Relaxed structures: P63/mmc Ti(10-10) on P63/mmc BN(0001)

6 cells of Ti(10-10) on 15 of BN(0001), with [2-423] along [1-210]; the film is strained by +0.6% and −0.8% in the plane and +0.3% along its normal. The learned potential PET-MAD placed the film on the substrate, for up to three pairs of terminations. DFT then relaxed up to 6 Å on each side of the interface, with the rest of the substrate held and the rest of the film rigid, and the same atoms of each slab alone.

The interface (B90N90Ti60), relaxed in r2SCAN+rVV10:
240
Lattice="-3.7534 -6.5011 0 8.758 -6.5011 0 0 0 43.2" pbc="T T F"
B 5.021 -11.557 6.846
N 2.519 -10.113 6.845
N 5.021 -10.113 6.845
B 1.268 -9.39 6.846
B 3.77 -9.39 6.846
B 6.272 -9.39 6.846
N -1.235 -7.946 6.845
N 1.268 -7.946 6.845
N 3.77 -7.946 6.845
N 6.272 -7.946 6.845
B -2.486 -7.223 6.846
B 0.017 -7.223 6.846
B 2.519 -7.223 6.846
B 5.021 -7.223 6.846
B 7.524 -7.223 6.846
N -2.486 -5.779 6.845
N 0.017 -5.778 6.845
N 2.519 -5.779 6.845
N 5.021 -5.779 6.845
N 7.523 -5.779 6.845
B -1.234 -5.056 6.846
B 1.268 -5.056 6.846
B 3.77 -5.056 6.846
B 6.272 -5.056 6.846
N -1.235 -3.611 6.845
N 1.268 -3.611 6.845
N 3.77 -3.611 6.845
B 0.017 -2.889 6.846
B 2.519 -2.889 6.846
N 0.016 -1.444 6.845
N 4.995 -11.567 10.168
B 2.493 -10.122 10.169
B 4.995 -10.122 10.169
N 1.241 -9.4 10.168
N 3.744 -9.4 10.168
N 6.246 -9.4 10.168
B -1.261 -7.955 10.169
B 1.242 -7.955 10.169
B 3.744 -7.955 10.169
B 6.246 -7.955 10.169
N -2.512 -7.233 10.168
N -0.01 -7.233 10.168
N 2.492 -7.233 10.168
N 4.995 -7.233 10.168
N 7.497 -7.233 10.168
B -2.512 -5.788 10.169
B -0.01 -5.788 10.169
B 2.493 -5.788 10.169
B 4.995 -5.788 10.169
B 7.497 -5.788 10.169
N -1.261 -5.066 10.168
N 1.241 -5.066 10.168
N 3.744 -5.066 10.168
N 6.246 -5.066 10.168
B -1.261 -3.621 10.169
B 1.242 -3.621 10.169
B 3.744 -3.621 10.169
N -0.01 -2.898 10.168
N 2.492 -2.898 10.168
B -0.01 -1.454 10.169
B 5.005 -11.558 13.537
N 2.502 -10.113 13.537
N 5.005 -10.113 13.537
B 1.251 -9.39 13.537
B 3.753 -9.39 13.537
B 6.256 -9.39 13.537
N -1.251 -7.946 13.537
N 1.251 -7.946 13.537
N 3.753 -7.946 13.537
N 6.256 -7.946 13.537
B -2.502 -7.223 13.537
B 0 -7.223 13.537
B 2.502 -7.223 13.537
B 5.005 -7.223 13.537
B 7.507 -7.223 13.537
N -2.502 -5.779 13.537
N 0 -5.779 13.537
N 2.502 -5.779 13.537
N 5.005 -5.779 13.537
N 7.507 -5.779 13.537
B -1.251 -5.056 13.537
B 1.251 -5.056 13.537
B 3.753 -5.056 13.537
B 6.256 -5.056 13.537
N -1.251 -3.612 13.537
N 1.251 -3.612 13.537
N 3.753 -3.612 13.537
B 0 -2.889 13.537
B 2.502 -2.889 13.537
N 0 -1.445 13.537
N 5.005 -11.558 16.773
B 2.502 -10.113 16.773
B 5.005 -10.113 16.773
N 1.251 -9.39 16.773
N 3.753 -9.39 16.773
N 6.256 -9.39 16.773
B -1.251 -7.946 16.773
B 1.251 -7.946 16.773
B 3.753 -7.946 16.773
B 6.256 -7.946 16.773
N -2.502 -7.223 16.773
N 0 -7.223 16.773
N 2.502 -7.223 16.773
N 5.005 -7.223 16.773
N 7.507 -7.223 16.773
B -2.502 -5.779 16.773
B 0 -5.779 16.773
B 2.502 -5.779 16.773
B 5.005 -5.779 16.773
B 7.507 -5.779 16.773
N -1.251 -5.056 16.773
N 1.251 -5.056 16.773
N 3.753 -5.056 16.773
N 6.256 -5.056 16.773
B -1.251 -3.612 16.773
B 1.251 -3.612 16.773
B 3.753 -3.612 16.773
N 0 -2.889 16.773
N 2.502 -2.889 16.773
B 0 -1.445 16.773
B 4.989 -11.552 20.029
N 2.485 -10.108 20.042
B 1.233 -9.388 20.022
N -1.27 -7.947 19.987
N 1.235 -7.943 20.032
B -2.521 -7.225 20.002
B -0.018 -7.223 20.012
B 2.487 -7.221 20.048
B 7.487 -7.222 20.03
N -2.522 -5.779 20.012
N -0.021 -5.779 20.022
N 2.484 -5.777 20.031
N 4.991 -5.776 20.038
N 7.491 -5.776 20.032
B -1.27 -5.054 20.027
B 1.231 -5.06 20.024
B 3.737 -5.058 20.03
B 6.24 -5.052 20.035
N -1.268 -3.61 20.04
N 1.232 -3.614 20.011
N 3.736 -3.612 20.003
B -0.018 -2.888 20.018
B 2.483 -2.891 19.993
N -0.021 -1.444 20.008
N 4.988 -10.108 20.056
B 3.737 -9.386 20.058
B 6.24 -9.387 20.055
N 3.738 -7.942 20.068
N 6.238 -7.944 20.057
B 4.989 -7.22 20.059
N -2.489 -7.203 23.005
B -1.233 -7.91 23.105
B -2.479 -5.758 23.077
B 7.538 -5.738 23.11
N 3.757 -5.056 23.07
B 1.284 -3.582 23.144
B 3.787 -3.624 23.053
N 2.548 -2.866 23.085
N 5.039 -11.514 23.183
N 6.286 -5.031 23.21
N 1.258 -9.384 23.271
N 7.552 -7.157 23.35
B 5.009 -5.754 23.255
N -1.267 -5.035 23.293
N 0.057 -2.854 23.325
B 0.036 -1.4 23.258
B 2.532 -10.098 23.408
B 1.255 -7.922 23.387
N -0.003 -7.229 23.351
B 2.512 -5.735 23.404
N 1.249 -5 23.366
B 5.051 -10.078 23.498
N 2.49 -7.19 23.538
N 3.786 -9.394 23.605
N 5.018 -7.146 23.584
B -1.196 -3.574 23.57
N 6.299 -9.355 23.692
B -0.019 -5.755 23.687
B 3.766 -7.914 23.873
B 6.314 -7.846 23.89
Ti -0.08 -8.933 25.29
Ti -1.943 -4.954 25.407
Ti 0.661 -4.05 25.436
Ti 7.592 -6.161 25.512
Ti 2.253 -7.363 25.711
Ti 4.948 -6.867 25.751
Ti 4.087 -9.385 25.97
Ti 6.815 -8.771 26.174
Ti -0.086 -6.447 26.541
Ti 0.978 -0.97 26.526
Ti 1.878 -10.651 26.631
Ti 2.967 -4.973 26.632
Ti 5.277 -11.537 27.795
Ti -0.626 -4.05 27.976
Ti 0.931 -8.521 28.097
Ti 3.652 -7.495 28.111
Ti 6.474 -6.379 28.051
Ti 2.043 -2.93 28.078
Ti 1.47 -5.759 28.824
Ti 5.877 -9.015 28.908
Ti -1.295 -6.742 28.943
Ti -0.164 -1.378 28.928
Ti 3.108 -10.158 28.983
Ti 4.196 -4.737 28.978
Ti 2.326 -7.92 30.594
Ti 5.037 -6.836 30.594
Ti 7.748 -5.753 30.594
Ti -2.053 -4.669 30.594
Ti 0.658 -3.586 30.594
Ti 3.369 -2.502 30.594
Ti 4.516 -9.546 31.445
Ti 7.226 -8.462 31.445
Ti 0.137 -6.295 31.445
Ti 2.847 -5.211 31.445
Ti 5.558 -4.128 31.445
Ti 1.179 -0.877 31.445
Ti 5.348 -11.705 33.129
Ti 0.969 -8.454 33.129
Ti 3.68 -7.37 33.129
Ti 6.391 -6.287 33.129
Ti -0.699 -4.12 33.129
Ti 2.012 -3.036 33.129
Ti 3.157 -10.083 33.956
Ti 5.867 -9 33.956
Ti -1.222 -6.833 33.956
Ti 1.488 -5.749 33.956
Ti 4.199 -4.665 33.956
Ti -0.18 -1.415 33.956
Ti 2.32 -7.92 35.538
Ti 5.031 -6.836 35.538
Ti 7.742 -5.753 35.538
Ti -2.059 -4.669 35.538
Ti 0.652 -3.586 35.538
Ti 3.363 -2.502 35.538
Ti 4.508 -9.546 36.347
Ti 7.218 -8.463 36.347
Ti 0.128 -6.296 36.347
Ti 2.839 -5.212 36.347
Ti 5.55 -4.129 36.347
Ti 1.171 -0.878 36.347

The strained slab of P63/mmc Ti(10-10) alone (Ti60), relaxed in r2SCAN+rVV10:
60
Lattice="-3.7534 -6.5011 0 8.758 -6.5011 0 0 0 24" pbc="T T F"
Ti 3.964 -12.192 6.613
Ti -0.415 -8.942 6.613
Ti 2.296 -7.858 6.613
Ti 5.007 -6.775 6.613
Ti -2.083 -4.608 6.613
Ti 0.628 -3.524 6.613
Ti 1.774 -10.566 7.437
Ti 4.485 -9.482 7.437
Ti 7.196 -8.399 7.437
Ti -2.605 -7.315 7.437
Ti 0.106 -6.231 7.437
Ti 2.817 -5.148 7.437
Ti 5.318 -11.649 9.03
Ti 0.939 -8.399 9.03
Ti 3.65 -7.315 9.03
Ti 6.361 -6.231 9.03
Ti -0.729 -4.064 9.03
Ti 1.982 -2.981 9.03
Ti 3.129 -10.023 9.893
Ti 5.84 -8.94 9.893
Ti -1.25 -6.773 9.893
Ti 1.461 -5.689 9.893
Ti 4.172 -4.606 9.893
Ti -0.207 -1.355 9.893
Ti 3.964 -12.192 11.571
Ti -0.415 -8.941 11.571
Ti 2.296 -7.858 11.571
Ti 5.007 -6.774 11.571
Ti -2.083 -4.607 11.571
Ti 0.628 -3.523 11.571
Ti 1.775 -10.567 12.423
Ti 4.485 -9.483 12.423
Ti 7.196 -8.4 12.423
Ti -2.604 -7.316 12.423
Ti 0.106 -6.233 12.423
Ti 2.817 -5.149 12.423
Ti 5.318 -11.643 14.107
Ti 0.939 -8.392 14.107
Ti 3.65 -7.309 14.107
Ti 6.361 -6.225 14.107
Ti -0.729 -4.058 14.107
Ti 1.982 -2.974 14.107
Ti 3.127 -10.021 14.933
Ti 5.837 -8.938 14.933
Ti -1.252 -6.771 14.933
Ti 1.458 -5.687 14.933
Ti 4.169 -4.604 14.933
Ti -0.21 -1.353 14.933
Ti 3.958 -12.192 16.515
Ti -0.421 -8.941 16.515
Ti 2.29 -7.858 16.515
Ti 5.001 -6.774 16.515
Ti -2.089 -4.607 16.515
Ti 0.622 -3.524 16.515
Ti 1.766 -10.568 17.324
Ti 4.477 -9.485 17.324
Ti 7.188 -8.401 17.324
Ti -2.612 -7.317 17.324
Ti 0.098 -6.234 17.324
Ti 2.809 -5.15 17.324
